Relaxed structures: I4/mcm Ta2Si(112) on R-3m GeSb2Te4(0001)

3 cells of Ta2Si(112) on 8 of GeSb2Te4(0001), with [1-10] along [1-210]; the film is strained by −2.1% and −2.2% in the plane and +1.5% along its normal. The learned potential PET-MAD placed the film on the substrate, for up to three pairs of terminations. DFT then relaxed up to 6 Å on each side of the interface, with the rest of the substrate held and the rest of the film rigid, and the same atoms of each slab alone.

The interface (16 Ge, 32 Sb, 36 Si, 72 Ta and 64 Te atoms), relaxed in r2SCAN+rVV10:
220
Lattice="8.5197 0 0 0 14.7565 0 0 0 53.76" pbc="T T F"
Te 0.002 2.46 7.429
Te 4.262 2.46 7.429
Te 2.132 6.149 7.429
Te 6.392 6.149 7.429
Te 0.002 9.838 7.429
Te 4.262 9.838 7.429
Te 2.132 13.527 7.429
Te 6.392 13.527 7.429
Sb 2.136 1.232 9.128
Sb 6.395 1.232 9.128
Sb 0.006 4.921 9.128
Sb 4.265 4.921 9.128
Sb 2.136 8.61 9.128
Sb 6.395 8.61 9.128
Sb 0.006 12.299 9.128
Sb 4.265 12.299 9.128
Te 0.001 0.002 11.138
Te 4.261 0.002 11.138
Te 2.131 3.692 11.138
Te 6.391 3.692 11.138
Te 0.001 7.381 11.138
Te 4.261 7.381 11.138
Te 2.131 11.07 11.138
Te 6.391 11.07 11.138
Ge 0 2.459 12.795
Ge 4.26 2.459 12.795
Ge 2.13 6.149 12.795
Ge 6.39 6.149 12.795
Ge 0 9.838 12.795
Ge 4.26 9.838 12.795
Ge 2.13 13.527 12.795
Ge 6.39 13.527 12.795
Te 2.13 1.23 14.484
Te 6.39 1.23 14.484
Te 0 4.919 14.484
Te 4.26 4.919 14.484
Te 2.13 8.608 14.484
Te 6.39 8.608 14.484
Te 0 12.297 14.484
Te 4.26 12.297 14.484
Sb 0 0 16.492
Sb 4.26 0 16.492
Sb 2.13 3.689 16.492
Sb 6.39 3.689 16.492
Sb 0 7.378 16.492
Sb 4.26 7.378 16.492
Sb 2.13 11.067 16.492
Sb 6.39 11.067 16.492
Te 0 2.459 18.192
Te 4.26 2.459 18.192
Te 2.13 6.149 18.192
Te 6.39 6.149 18.192
Te 0 9.838 18.192
Te 4.26 9.838 18.192
Te 2.13 13.527 18.192
Te 6.39 13.527 18.192
Te 2.13 1.23 21.147
Te 6.39 1.23 21.147
Te 0 4.919 21.147
Te 4.26 4.919 21.147
Te 2.13 8.608 21.147
Te 6.39 8.608 21.147
Te 0 12.297 21.147
Te 4.26 12.297 21.147
Sb 0 0 22.847
Sb 4.26 0 22.847
Sb 2.13 3.689 22.847
Sb 6.39 3.689 22.847
Sb 0 7.378 22.847
Sb 4.26 7.378 22.847
Sb 2.13 11.067 22.847
Sb 6.39 11.067 22.847
Te 0 2.459 24.856
Te 4.26 2.459 24.856
Te 2.13 6.149 24.856
Te 6.39 6.149 24.856
Te 0 9.838 24.856
Te 4.26 9.838 24.856
Te 2.13 13.527 24.856
Te 6.39 13.527 24.856
Ge 2.13 1.23 26.545
Ge 6.39 1.23 26.545
Ge 0 4.919 26.545
Ge 4.26 4.919 26.545
Ge 2.13 8.608 26.545
Ge 6.39 8.608 26.545
Ge 0 12.297 26.545
Ge 4.26 12.297 26.545
Te 2.062 10.961 28.15
Te 0.047 0.022 28.247
Te 4.335 0.08 28.172
Te 6.417 3.61 28.174
Te 6.364 11.155 28.163
Te 2.133 3.655 28.297
Te 4.314 7.309 28.251
Te 8.468 7.377 28.275
Sb 0.02 2.453 29.701
Sb 6.376 6.278 29.971
Sb 5.81 13.419 30.103
Sb 3.991 10.257 30.268
Sb 8.481 9.996 30.458
Sb 3.054 12.916 30.966
Te 2.119 8.442 31.42
Sb 4.75 3.254 31.766
Te 6.8 8.174 32.124
Te 1.377 5.052 32.392
Te 6.031 0.728 32.616
Sb 4.02 6.102 32.825
Te 0.485 11.743 32.876
Te 2.385 0.841 32.952
Te 5.139 11.27 32.995
Te 7.086 4.269 33.203
Ta 2.94 3.425 34.034
Ta 2.916 12.959 33.989
Ta 2.943 8.495 34.119
Ta 7.173 6.817 34.642
Ta 7.194 1.925 34.79
Ta 7.147 11.748 34.939
Ta 4.412 0.794 35.221
Si 0.692 8.203 35.223
Ta 1.453 5.762 35.293
Si 5.043 3.243 35.409
Si 0.762 3.265 35.431
Si 5.122 8.158 35.393
Ta 1.439 10.663 35.409
Si 5.048 13.11 35.417
Si 0.721 13.16 35.39
Ta 1.449 0.827 35.513
Ta 4.253 10.607 35.526
Ta 4.275 5.716 35.577
Ta 7.139 4.536 36.156
Ta 7.163 14.373 36.225
Ta 7.169 9.395 36.255
Ta 2.882 8.059 36.883
Ta 2.873 13.028 36.902
Ta 2.903 3.177 36.952
Si 0.794 4.501 37.604
Ta 0.064 6.954 37.609
Si 0.807 9.399 37.638
Si 4.97 14.321 37.605
Ta 0.016 2.047 37.698
Ta 5.748 2.004 37.671
Si 5.023 4.452 37.681
Ta 5.799 6.918 37.699
Si 5.002 9.36 37.667
Ta 0.039 11.871 37.658
Ta 5.752 11.862 37.678
Si 0.779 14.319 37.675
Ta 2.89 0.815 38.394
Ta 2.905 5.734 38.395
Ta 2.903 10.664 38.388
Ta 7.17 4.457 39.131
Ta 7.163 9.365 39.135
Ta 7.135 14.287 39.123
Si 0.746 0.812 39.876
Si 5.039 0.794 39.894
Ta 4.246 3.236 39.873
Ta 1.527 3.286 39.893
Si 0.746 5.731 39.876
Si 5.039 5.713 39.894
Ta 1.527 8.205 39.893
Ta 4.246 8.155 39.873
Si 0.746 10.65 39.876
Si 5.039 10.632 39.894
Ta 1.527 13.123 39.893
Ta 4.246 13.074 39.873
Ta 7.174 2.102 40.619
Ta 7.174 7.021 40.619
Ta 7.174 11.94 40.619
Ta 2.873 0.743 41.364
Ta 2.873 5.662 41.364
Ta 2.873 10.581 41.364
Si 0.778 2.023 42.08
Si 5.007 2.007 42.073
Ta 5.789 4.466 42.083
Ta 8.508 4.482 42.077
Si 0.778 6.942 42.08
Si 5.007 6.926 42.073
Ta 5.789 9.385 42.083
Ta 8.508 9.401 42.077
Si 5.007 11.845 42.073
Si 0.778 11.861 42.08
Ta 5.789 14.304 42.083
Ta 8.508 14.32 42.077
Ta 2.897 3.296 42.801
Ta 2.897 8.215 42.801
Ta 2.897 13.134 42.801
Ta 7.154 1.902 43.519
Ta 7.154 6.821 43.519
Ta 7.154 11.74 43.519
Si 0.733 3.25 44.244
Si 0.733 8.169 44.244
Si 0.733 13.088 44.244
Ta 1.503 0.779 44.273
Ta 4.28 0.767 44.275
Si 5.054 3.241 44.25
Ta 1.503 5.697 44.273
Ta 4.28 5.686 44.275
Si 5.054 8.16 44.25
Ta 1.503 10.616 44.273
Ta 4.28 10.605 44.275
Si 5.054 13.079 44.25
Ta 7.154 4.454 45.101
Ta 7.154 9.373 45.101
Ta 7.154 14.292 45.101
Ta 2.891 3.036 45.647
Ta 2.891 7.955 45.647
Ta 2.891 12.874 45.647
Ta 5.828 1.879 46.281
Ta 8.483 1.888 46.279
Ta 5.828 6.797 46.281
Ta 8.483 6.807 46.279
Ta 5.828 11.716 46.281
Ta 8.483 11.726 46.279
Si 4.954 4.341 46.554
Si 0.837 4.351 46.553
Si 0.837 9.269 46.553
Si 4.954 9.259 46.554
Si 0.837 14.188 46.553
Si 4.954 14.178 46.554

The strained slab of I4/mcm Ta2Si(112) alone (36 Si and 72 Ta atoms), relaxed in r2SCAN+rVV10:
108
Lattice="8.5197 0 0 0 14.7565 0 0 0 25.6" pbc="T T F"
Ta 2.369 3.165 6.614
Ta 2.369 8.083 6.614
Ta 2.369 13.003 6.614
Ta 6.627 1.909 7.389
Ta 6.627 6.828 7.389
Ta 6.627 11.747 7.389
Si 0.153 3.358 7.676
Si 4.58 3.352 7.689
Si 0.153 8.277 7.677
Si 4.58 8.271 7.688
Si 0.153 13.196 7.676
Si 4.58 13.189 7.689
Ta 0.975 0.896 7.832
Ta 3.762 0.889 7.835
Ta 0.975 5.814 7.832
Ta 3.762 5.808 7.836
Ta 0.975 10.733 7.832
Ta 3.762 10.727 7.836
Ta 6.626 4.536 8.631
Ta 6.626 9.455 8.631
Ta 6.626 14.374 8.631
Ta 2.365 3.227 9.29
Ta 2.365 8.146 9.29
Ta 2.365 13.065 9.29
Si 4.459 4.545 10.036
Si 0.276 4.552 10.03
Si 0.276 9.471 10.03
Si 4.459 9.464 10.036
Si 0.276 14.39 10.03
Si 4.458 14.383 10.036
Ta 5.229 2.1 10.058
Ta 8.029 2.108 10.051
Ta 5.229 7.019 10.058
Ta 8.029 7.026 10.051
Ta 5.229 11.938 10.058
Ta 8.029 11.945 10.051
Ta 2.368 0.894 10.784
Ta 2.368 5.812 10.784
Ta 2.368 10.731 10.784
Ta 6.63 4.513 11.516
Ta 6.63 9.432 11.516
Ta 6.63 14.351 11.516
Si 0.22 0.875 12.267
Si 4.513 0.857 12.285
Ta 1.001 3.348 12.284
Ta 3.72 3.299 12.264
Si 0.22 5.793 12.267
Si 4.513 5.776 12.285
Ta 3.72 8.217 12.264
Ta 1.001 8.267 12.284
Si 0.22 10.712 12.267
Si 4.513 10.694 12.285
Ta 3.72 13.136 12.264
Ta 1.001 13.186 12.284
Ta 6.648 2.165 13.01
Ta 6.648 7.083 13.01
Ta 6.648 12.002 13.01
Ta 2.347 0.805 13.755
Ta 2.347 5.724 13.755
Ta 2.347 10.643 13.755
Si 0.252 2.085 14.471
Si 4.481 2.069 14.464
Ta 5.263 4.528 14.474
Ta 7.982 4.545 14.468
Si 0.252 7.004 14.471
Si 4.481 6.988 14.464
Ta 5.263 9.447 14.474
Ta 7.982 9.463 14.468
Si 0.252 11.923 14.471
Si 4.481 11.907 14.464
Ta 5.263 14.366 14.474
Ta 7.982 14.382 14.468
Ta 2.371 3.359 15.192
Ta 2.371 8.277 15.192
Ta 2.371 13.196 15.192
Ta 6.628 1.965 15.91
Ta 6.628 6.884 15.91
Ta 6.628 11.802 15.91
Si 0.207 3.312 16.635
Si 4.527 3.304 16.641
Si 0.207 8.231 16.635
Si 4.527 8.223 16.641
Si 4.527 13.142 16.641
Si 0.207 13.15 16.635
Ta 0.977 0.841 16.664
Ta 3.754 0.83 16.666
Ta 3.754 5.749 16.666
Ta 0.977 5.76 16.664
Ta 0.977 10.679 16.664
Ta 3.754 10.668 16.666
Ta 6.628 4.517 17.492
Ta 6.628 9.435 17.492
Ta 6.628 14.354 17.492
Ta 2.365 3.099 18.038
Ta 2.365 8.018 18.038
Ta 2.365 12.937 18.038
Ta 5.302 1.941 18.672
Ta 7.957 1.95 18.67
Ta 5.302 6.86 18.672
Ta 7.957 6.869 18.67
Ta 5.302 11.778 18.672
Ta 7.957 11.788 18.67
Si 0.31 4.413 18.944
Si 4.428 4.403 18.945
Si 0.31 9.332 18.944
Si 4.428 9.322 18.945
Si 4.428 14.241 18.945
Si 0.31 14.251 18.944

The interface (16 Ge, 32 Sb, 36 Si, 72 Ta and 64 Te atoms), relaxed in r2SCAN+rVV10:
220
Lattice="8.5197 0 0 0 14.7565 0 0 0 51.84" pbc="T T F"
Te 0.002 2.46 6.552
Te 4.262 2.46 6.552
Te 2.132 6.149 6.552
Te 6.392 6.149 6.552
Te 0.002 9.838 6.552
Te 4.262 9.838 6.552
Te 2.132 13.527 6.552
Te 6.392 13.527 6.552
Sb 2.136 1.232 8.252
Sb 6.395 1.232 8.252
Sb 0.006 4.921 8.252
Sb 4.265 4.921 8.252
Sb 2.136 8.61 8.252
Sb 6.395 8.61 8.252
Sb 0.006 12.299 8.252
Sb 4.265 12.299 8.252
Te 0.001 0.002 10.262
Te 4.261 0.002 10.262
Te 2.131 3.692 10.262
Te 6.391 3.692 10.262
Te 0.001 7.381 10.262
Te 4.261 7.381 10.262
Te 2.131 11.07 10.262
Te 6.391 11.07 10.262
Ge 0 2.459 11.918
Ge 4.26 2.459 11.918
Ge 2.13 6.149 11.918
Ge 6.39 6.149 11.918
Ge 0 9.838 11.918
Ge 4.26 9.838 11.918
Ge 2.13 13.527 11.918
Ge 6.39 13.527 11.918
Te 2.13 1.23 13.607
Te 6.39 1.23 13.607
Te 0 4.919 13.607
Te 4.26 4.919 13.607
Te 2.13 8.608 13.607
Te 6.39 8.608 13.607
Te 0 12.297 13.607
Te 4.26 12.297 13.607
Sb 0 0 15.616
Sb 4.26 0 15.616
Sb 2.13 3.689 15.616
Sb 6.39 3.689 15.616
Sb 0 7.378 15.616
Sb 4.26 7.378 15.616
Sb 2.13 11.067 15.616
Sb 6.39 11.067 15.616
Te 0 2.459 17.316
Te 4.26 2.459 17.316
Te 2.13 6.149 17.316
Te 6.39 6.149 17.316
Te 0 9.838 17.316
Te 4.26 9.838 17.316
Te 2.13 13.527 17.316
Te 6.39 13.527 17.316
Te 2.13 1.23 20.271
Te 6.39 1.23 20.271
Te 0 4.919 20.271
Te 4.26 4.919 20.271
Te 2.13 8.608 20.271
Te 6.39 8.608 20.271
Te 0 12.297 20.271
Te 4.26 12.297 20.271
Sb 0 0 21.971
Sb 4.26 0 21.971
Sb 2.13 3.689 21.971
Sb 6.39 3.689 21.971
Sb 0 7.378 21.971
Sb 4.26 7.378 21.971
Sb 2.13 11.067 21.971
Sb 6.39 11.067 21.971
Te 0 2.459 23.979
Te 4.26 2.459 23.979
Te 2.13 6.149 23.979
Te 6.39 6.149 23.979
Te 0 9.838 23.979
Te 4.26 9.838 23.979
Te 2.13 13.527 23.979
Te 6.39 13.527 23.979
Ge 2.13 1.23 25.668
Ge 6.39 1.23 25.668
Ge 0 4.919 25.668
Ge 4.26 4.919 25.668
Ge 2.13 8.608 25.668
Ge 6.39 8.608 25.668
Ge 0 12.297 25.668
Ge 4.26 12.297 25.668
Te 2.11 11.077 27.204
Te 4.296 0.054 27.264
Te 4.299 7.299 27.259
Te 6.407 11.02 27.325
Te 0.008 14.748 27.316
Te 2.139 3.655 27.409
Te 0.054 7.313 27.458
Te 6.383 3.711 27.592
Sb 0.095 2.353 28.978
Sb 5.942 13.418 29.246
Sb 2.208 6.617 29.334
Sb 6.558 6.199 29.385
Sb 3.678 9.78 29.481
Sb 8.249 10.076 29.555
Sb 3.105 12.617 29.696
Sb 4.186 2.534 29.983
Te 0.148 4.949 30.924
Te 8.455 12.44 30.986
Te 2.142 0.828 31.331
Te 5.955 9.098 31.254
Te 6.468 0.928 31.355
Te 4.34 4.95 31.572
Te 1.304 8.75 32.038
Te 4.457 12.773 32.444
Ta 0.075 10.936 33.342
Ta 0.14 1.134 33.376
Ta 0.133 6.039 33.475
Si 2.289 2.429 33.94
Si 6.53 7.34 33.883
Si 6.552 2.435 33.965
Ta 5.924 4.903 33.981
Si 2.332 7.255 34.01
Ta 5.863 9.813 33.994
Si 2.131 12.205 33.978
Si 6.633 12.267 34.012
Ta 2.938 14.674 34.004
Ta 5.85 14.715 33.98
Ta 3.04 9.795 34.139
Ta 3.067 4.867 34.159
Ta 0.18 3.651 34.775
Ta 0.156 8.549 34.793
Ta 0.148 13.554 34.811
Ta 4.404 2.325 35.382
Ta 4.432 7.255 35.411
Ta 4.391 12.154 35.382
Ta 1.544 1.147 36.234
Ta 7.285 1.162 36.247
Si 6.522 3.608 36.201
Ta 7.271 6.091 36.241
Si 2.307 8.495 36.249
Si 6.522 8.529 36.205
Si 2.303 13.426 36.221
Si 6.509 13.441 36.212
Si 2.302 3.58 36.254
Ta 1.528 6.061 36.292
Ta 1.526 10.966 36.278
Ta 7.279 10.99 36.266
Ta 4.416 4.884 36.942
Ta 4.416 14.735 36.913
Ta 4.414 9.813 36.955
Ta 0.149 3.599 37.716
Ta 0.148 8.519 37.723
Ta 0.146 13.444 37.718
Ta 5.809 2.39 38.444
Si 2.288 4.837 38.449
Si 6.55 4.857 38.448
Ta 5.81 7.311 38.45
Si 2.285 9.754 38.448
Ta 3.029 12.214 38.44
Ta 5.807 12.228 38.443
Si 2.289 14.679 38.43
Si 6.542 14.693 38.445
Ta 3.034 2.375 38.45
Ta 3.04 7.296 38.459
Si 6.55 9.772 38.456
Ta 0.18 1.241 39.192
Ta 0.18 6.16 39.192
Ta 0.18 11.079 39.192
Ta 4.399 4.801 39.937
Ta 4.399 9.719 39.937
Ta 4.399 14.638 39.937
Ta 1.506 3.622 40.642
Ta 7.324 3.605 40.647
Ta 1.506 8.54 40.642
Ta 7.324 8.524 40.647
Ta 7.324 13.443 40.647
Ta 1.506 13.459 40.642
Si 6.541 1.145 40.651
Si 2.296 1.16 40.66
Si 2.296 6.079 40.66
Si 6.541 6.063 40.651
Si 2.296 10.997 40.66
Si 6.541 10.982 40.651
Ta 4.423 2.433 41.347
Ta 4.423 7.352 41.347
Ta 4.423 12.271 41.347
Ta 0.159 1.046 42.123
Ta 0.159 5.965 42.123
Ta 0.159 10.884 42.123
Si 2.269 2.39 42.817
Si 6.568 2.384 42.822
Si 2.269 7.309 42.817
Si 6.568 7.303 42.822
Si 2.269 12.227 42.817
Si 6.568 12.222 42.822
Ta 3.031 4.82 42.858
Ta 5.804 4.814 42.856
Ta 3.031 9.739 42.858
Ta 5.804 9.733 42.856
Ta 3.031 14.657 42.858
Ta 5.804 14.652 42.856
Ta 0.159 3.614 43.688
Ta 0.159 8.533 43.688
Ta 0.159 13.452 43.688
Ta 4.417 2.325 44.272
Ta 4.417 7.244 44.272
Ta 4.417 12.163 44.272
Ta 1.548 1.013 44.878
Ta 7.298 1.007 44.879
Ta 1.548 5.932 44.878
Ta 7.298 5.926 44.879
Ta 7.298 10.845 44.879
Ta 1.548 10.851 44.878
Si 2.247 3.502 45.289
Si 6.586 3.499 45.285
Si 2.247 8.421 45.289
Si 6.586 8.418 45.285
Si 2.247 13.339 45.289
Si 6.586 13.336 45.285
Ta 4.415 4.832 45.45
Ta 4.415 9.751 45.45
Ta 4.415 14.669 45.45

The strained slab of I4/mcm Ta2Si(112) alone (36 Si and 72 Ta atoms), relaxed in r2SCAN+rVV10:
108
Lattice="8.5197 0 0 0 14.7565 0 0 0 25.6" pbc="T T F"
Ta 0.226 0.999 6.93
Ta 0.226 5.918 6.93
Ta 0.227 10.837 6.93
Si 2.393 2.333 7.03
Si 6.577 2.328 7.035
Si 6.578 7.247 7.035
Si 2.393 7.252 7.03
Si 2.393 12.172 7.031
Si 6.578 12.165 7.034
Ta 3.111 4.831 7.42
Ta 5.867 4.826 7.419
Ta 5.865 9.745 7.42
Ta 3.109 9.75 7.419
Ta 3.112 14.67 7.421
Ta 5.867 14.663 7.418
Ta 0.224 3.497 8.003
Ta 0.225 8.416 8.003
Ta 0.224 13.335 8.003
Ta 4.484 2.266 8.617
Ta 4.485 7.185 8.617
Ta 4.485 12.104 8.617
Ta 1.629 1.075 9.46
Ta 7.343 1.077 9.467
Si 2.378 3.511 9.486
Si 6.592 3.512 9.488
Ta 1.629 5.994 9.46
Ta 7.343 5.996 9.467
Si 2.378 8.43 9.486
Si 6.592 8.431 9.488
Ta 1.629 10.913 9.46
Ta 7.343 10.915 9.467
Si 2.378 13.349 9.486
Si 6.592 13.35 9.488
Ta 4.486 4.827 10.203
Ta 4.487 9.746 10.203
Ta 4.486 14.665 10.203
Ta 0.223 3.512 10.956
Ta 0.223 8.431 10.956
Ta 0.223 13.35 10.957
Ta 3.097 2.296 11.696
Ta 5.87 2.301 11.694
Si 2.347 4.763 11.682
Si 6.623 4.768 11.695
Ta 3.097 7.215 11.696
Ta 5.87 7.22 11.694
Si 2.347 9.682 11.682
Si 6.623 9.687 11.695
Ta 3.097 12.134 11.696
Ta 5.871 12.139 11.694
Si 2.347 14.601 11.682
Si 6.623 14.605 11.695
Ta 0.246 1.154 12.434
Ta 0.246 6.073 12.434
Ta 0.246 10.992 12.434
Ta 4.464 4.713 13.18
Ta 4.464 9.632 13.18
Ta 4.464 14.551 13.18
Si 2.362 1.073 13.903
Si 6.606 1.058 13.894
Ta 1.571 3.535 13.884
Ta 7.389 3.518 13.89
Si 2.362 5.992 13.903
Si 6.606 5.976 13.894
Ta 7.389 8.437 13.89
Ta 1.571 8.453 13.884
Si 2.362 10.91 13.903
Si 6.606 10.895 13.894
Ta 1.571 13.372 13.884
Ta 7.389 13.356 13.89
Ta 4.488 2.346 14.59
Ta 4.488 7.265 14.59
Ta 4.488 12.184 14.59
Ta 0.224 0.959 15.365
Ta 0.224 5.878 15.365
Ta 0.224 10.796 15.365
Si 2.334 2.303 16.06
Si 6.633 2.297 16.065
Ta 3.096 4.732 16.1
Ta 5.869 4.727 16.098
Si 2.334 7.222 16.06
Si 6.633 7.216 16.065
Ta 5.869 9.646 16.098
Ta 3.096 9.651 16.1
Si 2.334 12.14 16.06
Si 6.633 12.135 16.065
Ta 3.096 14.57 16.1
Ta 5.869 14.565 16.098
Ta 0.224 3.527 16.93
Ta 0.224 8.446 16.93
Ta 0.224 13.365 16.93
Ta 4.482 2.238 17.514
Ta 4.482 7.157 17.514
Ta 4.482 12.076 17.514
Ta 1.613 0.926 18.121
Ta 7.363 0.92 18.121
Ta 1.613 5.845 18.121
Ta 7.363 5.839 18.121
Ta 1.613 10.763 18.121
Ta 7.363 10.758 18.121
Si 2.313 3.415 18.532
Si 6.651 3.412 18.528
Si 2.313 8.334 18.532
Si 6.651 8.331 18.528
Si 6.651 13.249 18.528
Si 2.313 13.252 18.532
Ta 4.481 4.745 18.692
Ta 4.481 9.663 18.692
Ta 4.481 14.582 18.692

The interface (16 Ge, 32 Sb, 36 Si, 72 Ta and 64 Te atoms), relaxed in r2SCAN+rVV10:
220
Lattice="8.5197 0 0 0 14.7565 0 0 0 53.76" pbc="T T F"
Te 0.002 2.46 7.282
Te 4.262 2.46 7.282
Te 2.132 6.149 7.282
Te 6.392 6.149 7.282
Te 0.002 9.838 7.282
Te 4.262 9.838 7.282
Te 2.132 13.527 7.282
Te 6.392 13.527 7.282
Sb 2.136 1.232 8.981
Sb 6.395 1.232 8.981
Sb 0.006 4.921 8.981
Sb 4.265 4.921 8.981
Sb 2.136 8.61 8.981
Sb 6.395 8.61 8.981
Sb 0.006 12.299 8.981
Sb 4.265 12.299 8.981
Te 0.001 0.002 10.991
Te 4.261 0.002 10.991
Te 2.131 3.692 10.991
Te 6.391 3.692 10.991
Te 0.001 7.381 10.991
Te 4.261 7.381 10.991
Te 2.131 11.07 10.991
Te 6.391 11.07 10.991
Ge 0 2.459 12.648
Ge 4.26 2.459 12.648
Ge 2.13 6.149 12.648
Ge 6.39 6.149 12.648
Ge 0 9.838 12.648
Ge 4.26 9.838 12.648
Ge 2.13 13.527 12.648
Ge 6.39 13.527 12.648
Te 2.13 1.23 14.337
Te 6.39 1.23 14.337
Te 0 4.919 14.337
Te 4.26 4.919 14.337
Te 2.13 8.608 14.337
Te 6.39 8.608 14.337
Te 0 12.297 14.337
Te 4.26 12.297 14.337
Sb 0 0 16.346
Sb 4.26 0 16.346
Sb 2.13 3.689 16.346
Sb 6.39 3.689 16.346
Sb 0 7.378 16.346
Sb 4.26 7.378 16.346
Sb 2.13 11.067 16.346
Sb 6.39 11.067 16.346
Te 0 2.459 18.045
Te 4.26 2.459 18.045
Te 2.13 6.149 18.045
Te 6.39 6.149 18.045
Te 0 9.838 18.045
Te 4.26 9.838 18.045
Te 2.13 13.527 18.045
Te 6.39 13.527 18.045
Te 2.13 1.23 21.001
Te 6.39 1.23 21.001
Te 0 4.919 21.001
Te 4.26 4.919 21.001
Te 2.13 8.608 21.001
Te 6.39 8.608 21.001
Te 0 12.297 21.001
Te 4.26 12.297 21.001
Sb 0 0 22.701
Sb 4.26 0 22.701
Sb 2.13 3.689 22.701
Sb 6.39 3.689 22.701
Sb 0 7.378 22.701
Sb 4.26 7.378 22.701
Sb 2.13 11.067 22.701
Sb 6.39 11.067 22.701
Te 0 2.459 24.709
Te 4.26 2.459 24.709
Te 2.13 6.149 24.709
Te 6.39 6.149 24.709
Te 0 9.838 24.709
Te 4.26 9.838 24.709
Te 2.13 13.527 24.709
Te 6.39 13.527 24.709
Ge 2.13 1.23 26.398
Ge 6.39 1.23 26.398
Ge 0 4.919 26.398
Ge 4.26 4.919 26.398
Ge 2.13 8.608 26.398
Ge 6.39 8.608 26.398
Ge 0 12.297 26.398
Ge 4.26 12.297 26.398
Te 2.14 10.998 27.938
Te 6.44 10.991 27.928
Te 8.495 0.131 28.031
Te 4.253 14.751 28.005
Te 2.099 3.731 28.19
Te 4.227 7.334 28.21
Te 8.483 7.348 28.17
Te 6.418 3.727 28.263
Sb 2.169 6.206 29.873
Sb 6.256 13.294 29.9
Sb 8.431 2.405 30.032
Sb 2.148 13.373 29.952
Sb 4.229 2.269 30.16
Sb 0.036 9.974 30.316
Sb 4.129 11.228 30.267
Sb 6.574 6.193 30.49
Te 6.297 0.889 31.728
Te 2.156 0.9 31.813
Te 8.5 12.422 31.783
Te 4.159 4.743 31.947
Te 2.253 8.894 31.943
Te 6.26 8.995 31.861
Te 8.197 4.793 32.512
Te 4.343 12.61 33.034
Si 2.114 7.443 34.34
Ta 2.978 0.088 34.438
Si 6.63 2.52 34.394
Si 2.102 2.559 34.37
Ta 5.803 4.995 34.395
Si 6.587 7.488 34.381
Si 1.928 12.409 34.404
Si 6.772 12.412 34.408
Ta 5.713 0.077 34.454
Ta 3.024 4.981 34.478
Ta 2.991 9.94 34.476
Ta 5.718 9.949 34.482
Ta 0.09 6.042 35.174
Ta 0.092 10.819 35.245
Ta 0.11 1.086 35.251
Ta 4.359 2.534 35.706
Ta 4.345 7.431 35.704
Ta 4.358 12.344 35.863
Si 2.275 1.326 36.606
Si 6.451 1.324 36.603
Ta 1.475 3.765 36.646
Ta 7.226 3.768 36.645
Si 2.25 6.219 36.611
Si 6.457 6.221 36.587
Ta 1.51 8.665 36.636
Ta 7.22 8.666 36.646
Si 2.246 11.143 36.626
Si 6.467 11.143 36.63
Ta 1.5 13.614 36.648
Ta 7.218 13.608 36.65
Ta 4.359 4.893 37.311
Ta 4.36 9.783 37.326
Ta 4.365 14.744 37.347
Ta 0.097 1.312 38.074
Ta 0.089 6.223 38.08
Ta 0.095 11.14 38.086
Si 6.5 0.049 38.844
Si 2.221 0.068 38.833
Ta 2.972 2.53 38.815
Ta 5.75 2.507 38.816
Si 2.222 4.981 38.824
Si 6.494 4.963 38.835
Ta 2.972 7.44 38.813
Ta 5.75 7.422 38.807
Si 2.223 9.897 38.828
Si 6.494 9.881 38.84
Ta 5.752 12.345 38.818
Ta 2.964 12.362 38.813
Ta 0.122 3.668 39.566
Ta 0.122 8.587 39.566
Ta 0.122 13.506 39.566
Ta 4.34 0.109 40.312
Ta 4.34 5.028 40.312
Ta 4.34 9.946 40.312
Ta 1.454 1.298 41.035
Si 6.473 3.722 41.037
Ta 1.454 6.217 41.035
Si 6.473 8.64 41.037
Ta 1.454 11.135 41.035
Si 6.473 13.559 41.037
Ta 7.254 1.248 41.054
Si 2.247 3.74 41.055
Ta 7.254 6.167 41.054
Si 2.247 8.658 41.055
Ta 7.254 11.086 41.054
Si 2.247 13.577 41.055
Ta 4.356 2.451 41.734
Ta 4.356 7.37 41.734
Ta 4.356 12.289 41.734
Ta 0.096 3.828 42.538
Ta 0.096 8.747 42.538
Ta 0.096 13.666 42.538
Ta 2.966 0.089 43.243
Ta 5.745 0.079 43.235
Si 2.189 2.531 43.243
Si 6.526 2.523 43.238
Ta 2.966 5.008 43.243
Ta 5.745 4.997 43.235
Si 6.526 7.442 43.238
Si 2.189 7.45 43.243
Ta 2.966 9.926 43.243
Ta 5.745 9.916 43.235
Si 2.189 12.369 43.243
Si 6.526 12.361 43.238
Ta 0.101 1.235 43.999
Ta 0.101 6.154 43.999
Ta 0.101 11.072 43.999
Ta 4.359 2.571 44.596
Ta 4.359 7.49 44.596
Ta 4.359 12.409 44.596
Ta 1.484 3.833 45.432
Ta 7.234 3.823 45.431
Ta 7.234 8.742 45.431
Ta 1.484 8.752 45.432
Ta 1.484 13.671 45.432
Ta 7.234 13.661 45.431
Si 2.326 1.37 45.586
Si 6.391 1.357 45.567
Si 2.326 6.289 45.586
Si 6.391 6.276 45.567
Si 2.326 11.207 45.586
Si 6.391 11.195 45.567
Ta 4.355 4.816 45.884
Ta 4.355 9.735 45.884
Ta 4.355 14.654 45.884
Ta 0.094 1.277 46.662
Ta 0.094 6.196 46.662
Ta 0.094 11.115 46.662
